Relaxed structures: amorphous SiO2/HfO2 with an oxide layer of 75% C and 25% Sc

Each slab has the added oxide between SiO2 below and HfO2 above. Learned potentials melted, quenched and relaxed it. DFT then relaxed only its middle, for up to 12 steps.

A slab (C6Hf24O111Sc2Si24), relaxed in r2SCAN:
167
Lattice="10.5 0 0 0 10.5 0 0 0 30" pbc="T T F"
O 8.34 2.939 5.171
O 9.342 5.638 5.41
O 2.795 9.296 5.601
O 0.24 7.899 5.735
O 4.373 0.968 5.759
O 0.444 3.66 5.769
Si 9.357 4.074 5.857
O 2.63 5.498 5.875
O 7.881 7.636 6.131
O 5.598 9.187 6.181
O 5.832 3.13 6.299
Si 9.432 7.019 6.278
Si 4.148 9.952 6.306
O 2.979 3.093 6.376
Si 1.805 4.212 6.501
O 5.072 6.774 6.469
Si 1.552 8.604 6.474
Si 4.413 2.364 6.607
Si 7.42 2.819 6.579
Si 6.339 7.835 6.745
Si 3.541 6.37 6.924
O 8.438 3.956 7.255
O 2.469 7.542 7.338
O 0.802 9.751 7.338
O 7.462 1.465 7.513
O 9.897 6.681 7.818
O 3.784 10.035 7.899
O 1.189 4.68 7.958
O 4.423 2.023 8.196
O 3.766 5.393 8.198
O 6.7 7.83 8.323
Si 0.62 0.262 8.577
O 9.77 1.144 8.563
O 1.883 1.278 8.577
Si 3.447 0.871 8.761
Si 0.252 5.694 8.819
Si 8.202 1.289 8.967
O 5.94 5.663 9.627
O 9.662 4.89 9.711
Si 4.356 5.302 9.674
O 7.814 2.621 9.807
Si 6.613 7.146 9.787
O 0.629 9.867 9.906
O 7.835 0.058 10.007
O 1.112 6.498 9.967
O 3.742 0.618 10.294
O 4.005 3.861 10.326
O 7.999 6.783 10.571
O 5.744 8.245 10.602
O 3.772 6.427 10.669
Si 8.932 5.507 11.02
Si 7.511 2.873 11.384
Si 0.595 9.804 11.512
Si 0.996 6.758 11.591
Si 8.055 0.006 11.662
O 5.96 2.954 11.744
Si 4.445 3.429 11.843
O 8.173 4.3 11.783
Si 3.335 0.637 11.851
O 1.001 8.321 11.923
O 10.078 6.081 12.034
O 9.573 10.039 12.013
O 1.761 0.293 12.092
Si 5.455 8.833 12.088
O 8.021 1.552 12.173
Si 3.803 6.286 12.29
O 3.582 2.161 12.385
O 6.927 9.549 12.384
O 4.345 9.986 12.407
O 2.196 6.244 12.579
O 4.357 4.807 12.724
O 4.776 7.499 12.847
O 0.067 7.418 14.77
O 5.885 2.868 14.887
C 9.648 6.762 14.981
O 8.719 6.069 15.162
O 4.572 6.034 15.578
C 6.397 3.555 15.659
O 8.815 2.143 15.785
O 1.092 2.951 15.753
O 7.627 0.233 15.873
C 8.606 1.046 16.262
C 4.245 6.909 16.252
C 0.323 3.51 16.397
O 6.899 4.265 16.445
O 6.603 7.806 16.65
O 3.87 7.776 16.944
O 10.129 4.194 17.056
O 4.358 1.345 17.222
O 9.301 0.474 17.254
O 4.066 3.603 17.311
Sc 7.557 6.262 17.276
Hf 7.665 9.295 17.339
O 9.029 7.746 17.45
C 3.885 2.423 17.673
O 6.033 6.075 18.786
O 6.09 9.569 18.756
O 3.251 2.234 18.872
O 0.641 2.489 19.049
O 8.571 5.72 18.996
O 0.599 5.964 19.102
O 3.484 6.053 19.137
O 0.614 9.477 19.058
O 5.777 2.474 19.208
O 8.638 2.508 19.168
O 3.529 9.443 19.165
O 8.613 9.52 19.188
Hf 10.027 7.738 19.332
Hf 4.764 0.662 19.366
Hf 9.962 0.785 19.369
Sc 4.771 4.343 19.352
Hf 4.659 7.708 19.35
Hf 9.987 4.178 19.466
Hf 2.059 2.478 20.606
Hf 7.249 2.509 20.601
Hf 2.079 5.965 20.59
Hf 7.323 5.968 20.588
Hf 2.057 9.484 20.584
O 6.175 7.757 20.723
Hf 7.302 9.49 20.676
O 0.951 0.736 20.832
O 6.208 4.335 20.811
O 1.011 7.733 20.832
O 6.181 0.643 20.852
O 0.939 4.204 20.896
O 3.497 0.795 21.013
O 3.462 4.139 20.962
O 8.756 7.658 20.977
O 8.735 0.718 21.052
O 8.734 4.258 21.084
O 3.521 7.718 21.062
O 2.343 2.473 22.72
O 7.595 2.472 22.71
O 2.345 5.972 22.722
O 7.596 5.972 22.71
O 2.343 9.474 22.721
O 7.594 9.473 22.711
O 4.869 2.468 22.916
O 10.122 2.47 22.911
O 4.87 5.967 22.914
O 10.123 5.97 22.909
O 4.869 9.468 22.916
O 10.121 9.468 22.912
Hf 3.756 0.719 23.208
Hf 9.008 0.719 23.196
Hf 3.756 4.218 23.207
Hf 9.008 4.219 23.195
Hf 3.758 7.718 23.206
Hf 9.009 7.718 23.195
Hf 1.091 2.468 24.303
Hf 6.345 2.467 24.297
Hf 1.091 5.968 24.303
Hf 6.345 5.967 24.297
Hf 1.091 9.467 24.304
Hf 6.345 9.467 24.298
O 2.386 0.722 24.68
O 5.199 0.717 24.729
O 7.638 0.721 24.668
O 10.445 0.718 24.724
O 2.385 4.218 24.679
O 5.198 4.218 24.728
O 7.638 4.22 24.666
O 10.444 4.219 24.725
O 2.386 7.721 24.677
O 5.198 7.717 24.729
O 7.637 7.72 24.665
O 10.444 7.717 24.725

A slab (C6Hf24O111Sc2Si24), relaxed in r2SCAN:
167
Lattice="10.5 0 0 0 10.5 0 0 0 30" pbc="T T F"
O 6.88 1.986 5.294
O 9.453 3.037 5.284
O 0.9 5.006 5.388
O 8.8 5.603 5.508
O 7.811 8.13 5.529
O 8.746 0.333 5.667
O 3.539 5.602 5.685
O 6.226 5.941 5.787
O 4.389 0.881 5.947
Si 8.409 1.913 5.87
Si 9.922 4.499 5.904
O 1.839 7.519 5.898
O 4.967 3.49 5.993
Si 7.684 6.596 6.131
Si 5.539 1.998 6.217
Si 2.026 5.938 6.151
O 10.185 8.838 6.217
O 2.057 10.131 6.199
Si 4.941 5.082 6.304
Si 8.664 9.329 6.277
Si 1.22 8.806 6.641
Si 3.386 0.126 6.988
O 8.416 2.32 7.441
O 10.035 4.465 7.533
O 7.998 6.759 7.745
O 3.985 9.291 7.674
O 5.978 1.661 7.763
O 1.813 5.718 7.752
O 8.048 9.364 7.798
O 4.933 5.23 7.907
O 3.024 1.074 8.231
O 1.68 3.224 8.33
O 1.264 8.725 8.262
Si 0.859 4.606 8.447
O 5.887 7.891 8.456
Si 7.259 2.281 8.556
Si 7.469 8.053 8.597
Si 4.512 8.521 8.975
Si 2.803 2.385 9.11
O 6.762 3.714 9.129
Si 5.274 4.353 9.211
O 4.179 3.179 9.339
O 3.574 7.297 9.506
O 10.113 10.399 9.455
Si 0.724 9.23 9.676
O 7.853 1.402 9.758
O 0.506 4.913 9.995
O 7.775 8.19 10.175
O 4.811 9.451 10.28
Si 9.155 0.76 10.454
O 5.155 5.346 10.475
O 0.096 7.986 10.499
O 2.239 2.047 10.567
O 1.929 9.789 10.611
Si 3.939 6.368 10.8
O 10.094 1.889 11.122
O 2.685 5.5 11.292
Si 1.146 5.051 11.488
O 8.577 10.297 11.606
Si 1.091 2.112 11.692
Si 7.864 8.847 11.67
Si 4.835 8.947 11.836
O 4.439 7.378 11.949
Si 10.479 7.72 12.106
O 8.371 4.349 12.231
Si 2.053 9.911 12.236
O 1.099 3.628 12.281
O 6.386 9.051 12.33
O 0.377 6.172 12.369
O 8.919 7.938 12.519
O 3.638 9.751 12.622
O 1.509 0.887 12.693
O 1.063 8.735 12.825
O 5.117 2.386 13.428
C 8.257 4.444 13.379
C 4.156 2.756 13.948
O 3.158 3.125 14.441
O 8.129 4.552 14.528
O 3.083 6.654 14.619
C 2.207 7.024 15.272
O 9.049 2.243 15.452
O 8.934 7.046 15.495
O 0.665 1.578 15.602
C 9.925 1.317 15.705
O 1.325 7.434 15.918
O 5.97 3.884 16.029
O 0.68 4.621 15.997
O 7.573 8.794 15.952
O 9.524 0.162 16.055
C 8.47 7.925 16.246
Hf 1.789 3.105 16.5
O 6.469 1.398 16.698
Hf 7.687 3.233 16.668
Sc 10.217 5.959 16.96
Hf 7.706 0.043 17.146
O 3.397 1.778 17.081
O 3.271 4.429 17.121
Hf 4.787 3.154 17.424
O 8.654 4.764 17.485
O 8.978 7.977 17.478
O 8.671 1.729 18.099
O 1.421 2.969 18.433
O 6.489 3.338 18.643
O 0.983 6.153 18.597
O 7.101 9.731 18.845
O 1.655 10.297 18.796
O 6.722 6.56 19.034
Hf 2.701 1.384 19.145
Hf 2.444 4.804 19.145
C 9.13 1.925 19.352
Sc 7.895 4.813 19.416
Hf 8.142 7.952 19.43
O 3.905 3.283 19.484
O 3.951 5.92 19.599
O 4.633 0.97 19.713
O 9.618 0.915 19.93
O 9.022 3.062 19.851
O 9.109 6.205 20.091
O 9.881 8.586 20.077
O 4.57 8.56 20.347
Hf 5.634 2.893 20.549
Hf 0.495 6.769 20.548
Hf 5.367 6.779 20.534
Hf 0.68 10.085 20.49
Hf 5.801 10.053 20.506
O 1.628 5.077 20.946
O 1.886 1.228 20.972
O 6.804 1.371 21.032
O 6.535 4.726 20.97
O 1.671 8.35 21.044
O 7.037 8.34 21.056
O 0.417 3.102 22.66
O 5.668 3.106 22.668
O 0.416 6.605 22.66
O 5.668 6.607 22.667
O 0.418 10.107 22.664
O 5.67 10.109 22.667
O 2.948 3.108 22.855
O 8.197 3.109 22.861
O 2.948 6.606 22.86
O 8.197 6.61 22.867
O 2.949 10.105 22.858
O 8.199 10.111 22.862
Hf 1.834 1.356 23.141
Hf 1.835 4.855 23.142
Hf 1.835 8.356 23.143
Hf 7.086 8.36 23.15
Hf 7.083 1.359 23.151
Hf 7.085 4.859 23.152
Hf 9.673 3.106 24.248
Hf 4.419 3.106 24.25
Hf 4.422 6.605 24.252
Hf 9.675 6.607 24.251
Hf 4.421 10.106 24.25
Hf 9.673 10.109 24.25
O 0.471 1.357 24.62
O 5.719 1.356 24.627
O 0.471 4.854 24.616
O 5.72 4.858 24.626
O 0.471 8.352 24.619
O 5.719 8.356 24.623
O 3.276 1.359 24.666
O 8.528 1.36 24.675
O 3.276 4.856 24.672
O 8.53 4.857 24.677
O 3.277 8.357 24.673
O 8.529 8.363 24.677

A slab (C6Hf24O111Sc2Si24), relaxed in r2SCAN:
167
Lattice="10.5 0 0 0 10.5 0 0 0 30" pbc="T T F"
O 8.882 0.385 5.058
O 0.942 1.291 5.152
O 3.593 0.827 5.285
O 0.524 9.231 5.281
O 6.196 0.616 5.371
O 0.556 6.672 5.513
Si 10.387 0.167 5.638
O 2.601 3.229 5.794
Si 7.65 1.052 5.904
Si 2.325 1.642 5.894
O 7.774 2.646 5.851
O 9.667 4.363 6.01
O 2.803 8.039 6.017
Si 1.197 8.036 6.134
O 5.389 7.23 6.2
Si 4.857 0.524 6.269
O 7.023 5.058 6.274
Si 8.195 3.984 6.63
O 4.294 5.002 6.605
Si 0.125 5.529 6.579
Si 5.708 5.776 6.862
Si 4.173 8.086 6.878
Si 2.924 4.26 7.009
O 4.696 9.592 6.97
O 10.269 0.291 7.249
O 1.544 5.079 7.239
O 7.701 0.554 7.456
O 2.305 1.253 7.498
O 4.858 1.587 7.527
O 9.619 6.216 7.673
O 0.794 8.129 7.731
O 8.339 3.732 8.227
O 8.791 8.791 8.153
Si 8.999 10.402 8.159
Si 3.509 1.893 8.404
O 3.242 3.494 8.414
O 5.988 5.991 8.45
O 3.883 7.493 8.372
Si 9.894 7.629 8.409
Si 5.053 6.961 9.34
O 9.117 0.306 9.714
Si 9.015 3.5 9.695
O 3.57 1.372 9.902
O 10.459 2.959 9.875
O 9.958 7.316 10.035
O 5.853 8.23 9.968
O 6.573 0.222 10.316
O 7.836 2.541 10.398
O 1.428 9.507 10.389
O 8.859 4.965 10.462
Si 7.987 0.978 10.648
O 4.362 6.219 10.56
Si 5.705 9.525 10.88
Si 9.874 6.037 11.047
O 2.945 4.071 11.398
C 0.961 9.35 11.434
O 4.25 9.933 11.397
Si 3.688 0.996 11.452
O 0.881 5.707 11.524
Si 4.124 5.16 11.7
O 4.948 1.809 12.128
O 5.501 4.441 12.093
O 8.303 0.631 12.213
O 2.381 1.114 12.341
Si 1.925 4.881 12.419
O 6.599 6.891 12.359
O 6.479 9.157 12.38
O 0.493 9.177 12.489
O 9.207 6.319 12.555
C 6.885 8.076 12.837
Si 5.672 3.022 12.856
O 3.234 5.86 12.939
O 7.266 2.874 13.074
Si 7.867 6.272 13.369
Si 8.264 1.645 13.475
Sc 1.137 2.045 13.565
O 1.373 4.021 13.629
O 7.716 7.97 13.827
O 9.722 2.09 13.856
O 5.086 3.236 14.371
O 4.788 8.383 14.407
O 7.421 5.23 14.452
O 7.48 1.088 14.813
C 4.175 9.302 15.001
O 4.532 0.039 15.114
O 1.715 1.249 15.316
O 9.933 7.343 15.548
C 10.06 8.506 15.552
O 10.187 9.655 15.598
Hf 6.265 4.05 15.69
O 3.129 8.944 15.713
O 2.117 6.003 15.831
Sc 4.143 6.952 15.829
C 1.322 5.16 16.038
O 6.315 6.976 16.088
O 6.963 9.086 16.169
O 0.526 4.395 16.349
Hf 6.532 0.617 16.416
O 4.803 5.146 16.507
Hf 2.867 0.538 16.551
C 6.963 7.94 16.618
O 5.833 2.487 17.015
O 7.429 4.75 17.4
O 7.543 7.593 17.74
O 4.866 0.195 17.77
O 7.859 0.597 17.762
O 2.851 2.114 17.82
O 4.574 7.572 17.815
O 2.199 9.697 18.07
Hf 5.944 5.966 18.152
Hf 4.816 2.395 18.891
Hf 4.069 9.225 18.916
O 9.29 2.571 18.975
O 9.649 9.385 18.989
Hf 7.952 3.919 19.217
O 5.764 4.196 19.188
Hf 8.708 0.705 19.493
Hf 1.726 2.333 19.546
O 9.097 5.665 19.466
Hf 8.521 7.774 19.602
O 3.371 3.608 19.731
O 0.882 4.09 19.684
O 3.333 0.688 19.849
Hf 1.083 9.35 19.766
O 6.88 2.068 19.919
O 2.803 7.949 19.887
O 0.458 0.764 19.995
O 6.732 6.472 19.964
O 7.259 9.342 20.086
O 0.156 7.561 20.2
Hf 0.249 5.639 20.564
O 4.71 9.293 20.999
O 4.741 2.311 21.232
O 4.581 5.854 21.262
O 8.1 4.136 21.497
O 8.208 0.669 21.615
O 8.233 7.513 21.637
O 2.239 2.319 21.7
Hf 3.755 4.072 21.686
O 2.086 5.831 21.691
Hf 3.659 7.558 21.699
O 2.149 9.464 21.723
Hf 3.756 0.587 21.796
Hf 6.624 2.344 21.989
Hf 6.623 5.848 21.989
Hf 6.624 9.345 21.992
O 5.734 0.595 22.614
O 10.209 2.335 22.645
O 5.735 4.095 22.607
O 10.208 5.841 22.648
O 5.733 7.595 22.616
O 10.208 9.339 22.657
Hf 9.147 4.093 23.349
Hf 9.146 0.593 23.361
Hf 9.146 7.593 23.357
O 2.786 0.591 23.535
O 2.788 4.095 23.533
O 2.79 7.593 23.545
Hf 1.459 2.34 23.582
Hf 1.46 5.842 23.584
Hf 1.461 9.339 23.587
O 7.931 2.343 23.708
O 7.929 5.837 23.704
O 7.929 9.339 23.715
O 0.42 0.593 24.431
O 0.421 4.088 24.421
O 0.419 7.587 24.429

A slab (C6Hf24O111Sc2Si24), relaxed in r2SCAN:
167
Lattice="10.5 0 0 0 10.5 0 0 0 30" pbc="T T F"
O 8.595 2.858 5.242
O 0.786 3.398 5.418
O 10.207 0.818 5.506
O 5.875 2.416 5.563
O 2.65 5.409 5.58
O 3.262 2.797 5.717
Si 10.053 2.413 5.844
O 3.583 8.041 5.79
O 1.741 9.798 5.782
O 4.184 0.282 6.002
Si 7.246 3.088 6.143
Si 2.167 3.931 6.121
Si 4.482 1.883 6.247
O 9.866 8.601 6.2
Si 0.245 10.005 6.316
O 7.181 4.684 6.426
O 5.073 6.066 6.354
Si 3.532 6.531 6.394
O 7.477 7.368 6.392
Si 3.209 9.513 6.378
Si 6.567 6.095 6.929
Si 8.673 8.107 7.224
O 10.048 2.59 7.454
O 7.49 2.323 7.552
O 4.572 2.184 7.836
O 2.063 4.099 7.756
O 2.935 6.519 7.915
O 0.291 10.341 7.906
O 3.147 9.309 7.98
O 8.343 9.506 8.019
Si 8.811 2.454 8.474
O 6.499 6.269 8.55
O 8.938 7.068 8.493
Si 2.335 5.307 8.826
Si 9.527 10.202 8.916
Si 4.881 1.647 9.306
O 4.92 0.03 9.378
O 9.016 1.152 9.398
O 8.794 3.754 9.393
Si 7.676 6.8 9.544
Si 3.696 9.473 9.473
O 0.974 5.713 9.617
O 6.289 2.164 9.907
O 3.405 4.962 10.014
O 4.3 8.154 10.214
O 9.983 9.388 10.203
O 3.73 2.143 10.331
O 7.352 8.219 10.264
O 2.496 10.013 10.42
O 7.824 5.682 10.717
Si 8.563 4.235 10.91
Si 0.556 5.792 11.197
Si 6.771 1.797 11.419
O 7.239 0.238 11.461
O 9.995 4.616 11.567
Si 3.371 5.137 11.638
O 0.002 7.249 11.56
Si 7.294 9.115 11.63
O 7.833 3.016 11.738
Si 10.157 8.813 11.697
Si 4.516 7.945 11.825
Si 3.895 2.171 11.949
O 1.877 5.552 12.087
O 4.38 6.34 12.111
Si 2.384 10.035 12.052
O 5.441 1.855 12.361
O 3.654 3.721 12.387
O 5.954 8.521 12.35
O 8.702 8.899 12.43
O 0.84 9.668 12.426
O 2.891 1.02 12.546
O 3.377 8.842 12.568
O 6.795 5.311 14.204
O 1.689 2.958 14.634
C 0.875 3.804 14.629
O 0.052 4.621 14.618
C 5.918 5.76 14.82
O 9.444 7.509 15
O 2.274 7.385 15.11
O 2.356 9.666 15.159
O 5.045 6.266 15.423
O 6.51 1.979 15.485
C 2.723 8.486 15.46
C 5.406 2.368 15.786
C 10.062 7.943 15.871
O 6.269 9.547 15.925
C 7.363 9.938 15.949
O 4.976 3.593 15.951
O 8.47 10.282 15.953
O 4.356 1.504 16.074
O 3.68 8.459 16.437
O 2.336 4.797 16.596
O 0.177 8.394 16.755
Hf 3.17 3.125 17.032
Sc 3.231 6.466 16.979
Hf 3.294 10.444 16.999
O 1.938 1.468 17.135
O 4.458 6.125 18.529
O 2.17 9.759 18.505
O 4.532 0.126 18.573
O 4.543 3.106 18.639
O 1.99 6.749 18.577
O 7.116 3.17 18.76
O 10.053 3.212 18.765
O 2.023 3.341 18.769
O 10.005 6.566 18.795
O 10.163 10.308 18.82
Hf 0.768 1.506 18.928
O 7.166 6.56 18.905
O 7.275 10.337 18.884
Hf 0.77 4.986 19.126
Sc 0.649 8.399 19.088
Hf 6.092 1.402 19.212
Hf 6.064 4.94 19.174
Hf 8.608 6.541 20.226
Hf 3.365 6.742 20.247
Hf 3.365 10.016 20.25
Hf 8.704 10.36 20.224
O 2.216 1.345 20.308
Hf 3.343 3.173 20.338
Hf 8.591 3.178 20.279
O 2.184 5.016 20.563
O 2.033 8.379 20.575
O 9.507 8.436 20.614
O 7.456 1.525 20.712
O 9.986 1.505 20.711
O 7.444 4.835 20.683
O 4.731 4.875 20.746
O 9.971 4.908 20.728
O 4.6 8.408 20.694
O 4.726 1.467 20.765
O 3.517 3.181 22.407
O 8.766 3.183 22.404
O 3.52 6.682 22.41
O 8.769 6.675 22.407
O 3.521 10.178 22.409
O 8.771 10.184 22.403
O 0.795 3.178 22.609
O 6.044 3.178 22.597
O 0.796 6.672 22.608
O 6.046 6.679 22.598
O 0.797 10.177 22.605
O 6.048 10.178 22.596
Hf 4.931 1.427 22.888
Hf 10.182 1.427 22.891
Hf 4.93 4.928 22.887
Hf 10.18 4.925 22.897
Hf 4.93 8.428 22.891
Hf 10.184 8.425 22.89
Hf 2.269 3.176 23.995
Hf 7.515 3.177 23.988
Hf 2.268 6.674 23.997
Hf 7.515 6.677 23.989
Hf 2.268 10.175 23.994
Hf 7.518 10.178 23.986
O 1.119 1.426 24.421
O 3.561 1.427 24.36
O 6.367 1.428 24.414
O 8.809 1.43 24.359
O 1.121 4.925 24.427
O 3.564 4.928 24.363
O 6.368 4.928 24.412
O 8.809 4.927 24.368
O 1.119 8.424 24.42
O 3.561 8.43 24.366
O 6.369 8.428 24.415
O 8.809 8.431 24.357

A slab (C6Hf24O111Sc2Si24), relaxed in r2SCAN:
167
Lattice="10.5 0 0 0 10.5 0 0 0 30" pbc="T T F"
O 8.186 3.61 5.343
O 2.804 2.815 5.362
O 5.684 2.677 5.51
O 4.209 0.537 5.573
O 9.304 6.249 5.6
O 7.726 0.898 5.727
O 0.268 4.088 5.683
O 0.856 7.983 5.785
Si 4.201 2.12 5.935
Si 7.235 2.443 6.018
Si 9.264 4.665 6.017
O 8.827 8.846 6.026
O 6.186 9.282 6.006
O 3.549 8.567 6.093
Si 1.425 3.113 6.254
Si 9.853 7.605 6.336
Si 4.667 9.713 6.394
Si 7.643 9.903 6.419
O 0.707 1.694 6.648
Si 2.077 8.446 6.768
O 1.689 9.894 7.373
O 4.124 2.274 7.541
O 7.365 2.613 7.64
O 1.978 3.761 7.639
O 8.797 4.752 7.571
Si 0.971 0.713 7.931
O 2.145 7.383 8.001
O 10.065 7.369 7.963
O 4.688 10.034 7.982
O 7.71 10.076 8.03
Si 2.926 2.761 8.508
Si 7.881 3.848 8.558
O 10.11 0.345 8.693
O 1.993 1.491 8.938
Si 0.854 7.152 8.966
O 6.56 4.562 9.166
Si 8.69 10.352 9.267
O 3.599 3.63 9.64
Si 4.761 10.089 9.583
O 0.968 5.724 9.732
O 8.852 3.548 9.814
O 4.881 1.119 10.127
O 6.875 6.904 10.149
O 8.635 8.945 10.112
O 6.088 9.364 10.137
O 0.747 8.255 10.175
O 8.128 0.962 10.288
O 3.568 9.357 10.407
Si 6.398 5.41 10.541
Si 7.209 8.374 10.638
Si 3.825 4.142 11.137
O 4.858 5.403 11.058
Si 1.088 5.347 11.325
Si 8.815 3.961 11.389
O 7.461 4.849 11.645
Si 4.931 1.451 11.735
O 2.346 4.426 11.709
O 10.184 4.702 11.779
Si 0.853 8.172 11.803
Si 7.991 1.219 11.885
O 4.57 2.994 11.978
O 1.34 6.687 12.149
Si 3.447 9.48 12.053
O 6.43 1.19 12.286
O 8.696 2.607 12.256
O 7.31 8.406 12.295
O 3.83 0.513 12.442
O 1.877 9.249 12.386
O 9.958 8.281 12.607
O 8.772 0.09 12.714
O 4.417 8.518 12.871
Si 8.642 9.037 13.08
Sc 5.895 8.33 14.119
O 6.005 6.308 14.448
O 8.136 8.82 14.599
O 8.864 4.649 14.654
O 5.612 10.172 14.866
O 0.527 2.481 14.966
O 3.371 3.427 15.104
O 2.449 6.29 15.311
C 9.69 4.794 15.437
C 2.641 7.421 15.537
O 9.784 0.733 15.587
C 0.339 1.53 15.695
C 5.976 6.296 15.737
C 5.842 0.482 15.813
O 2.856 8.549 15.796
C 2.793 3.645 16.07
O 5.002 1.233 16.345
O 0.005 4.986 16.254
O 5.874 7.518 16.273
O 7.018 0.569 16.379
O 6.03 5.22 16.386
Hf 8.841 9.651 16.358
O 10.267 8.311 16.49
O 1.167 1.21 16.687
O 2.27 3.909 17.095
O 7.676 9.105 17.945
O 7.344 3.061 18.108
Hf 5.982 1.461 18.214
O 4.786 3.077 18.258
O 4.679 6.377 18.333
Hf 0.461 8.175 18.314
O 9.859 10.114 18.261
O 10.302 2.955 18.425
O 7.209 6.425 18.364
O 9.862 6.373 18.392
O 5.056 9.962 18.364
Hf 6.099 4.719 18.491
Hf 5.968 8.046 18.494
Hf 0.759 1.059 18.648
Hf 0.672 4.849 18.602
O 1.859 6.732 18.583
O 1.876 9.576 18.884
O 7.53 1.076 19.616
O 2.448 1.415 19.579
Hf 8.665 2.897 19.729
O 2.264 4.531 19.764
Hf 3.428 6.282 19.811
Hf 8.482 9.817 19.812
Hf 3.618 10.128 19.771
Sc 3.623 3.003 19.897
Hf 8.507 6.426 19.877
O 7.513 4.61 20.057
O 4.889 1.256 20.223
O 4.421 8.193 20.185
O 7.239 8.196 20.201
O 9.945 8.237 20.194
O 9.999 1.18 20.311
O 10.027 4.721 20.284
O 4.822 4.761 20.287
O 3.583 2.956 21.931
O 8.833 2.964 21.934
O 3.588 6.462 21.93
O 8.836 6.461 21.936
O 3.586 9.967 21.934
O 8.837 9.961 21.935
O 0.861 2.962 22.131
O 6.111 2.959 22.128
O 0.864 6.46 22.124
O 6.114 6.462 22.132
O 0.863 9.961 22.132
O 6.116 9.962 22.125
Hf 4.997 1.21 22.418
Hf 10.249 1.21 22.419
Hf 5 4.71 22.414
Hf 10.247 4.711 22.419
Hf 5.002 8.212 22.416
Hf 10.25 8.21 22.419
Hf 2.335 2.959 23.518
Hf 7.582 2.96 23.518
Hf 2.336 6.459 23.514
Hf 7.586 6.46 23.521
Hf 2.335 9.96 23.52
Hf 7.585 9.961 23.518
O 1.187 1.211 23.946
O 3.628 1.212 23.894
O 6.435 1.21 23.945
O 8.877 1.213 23.889
O 1.188 4.713 23.944
O 3.63 4.71 23.884
O 6.437 4.71 23.943
O 8.879 4.712 23.894
O 1.189 8.208 23.945
O 3.63 8.212 23.886
O 6.438 8.214 23.946
O 8.88 8.21 23.892
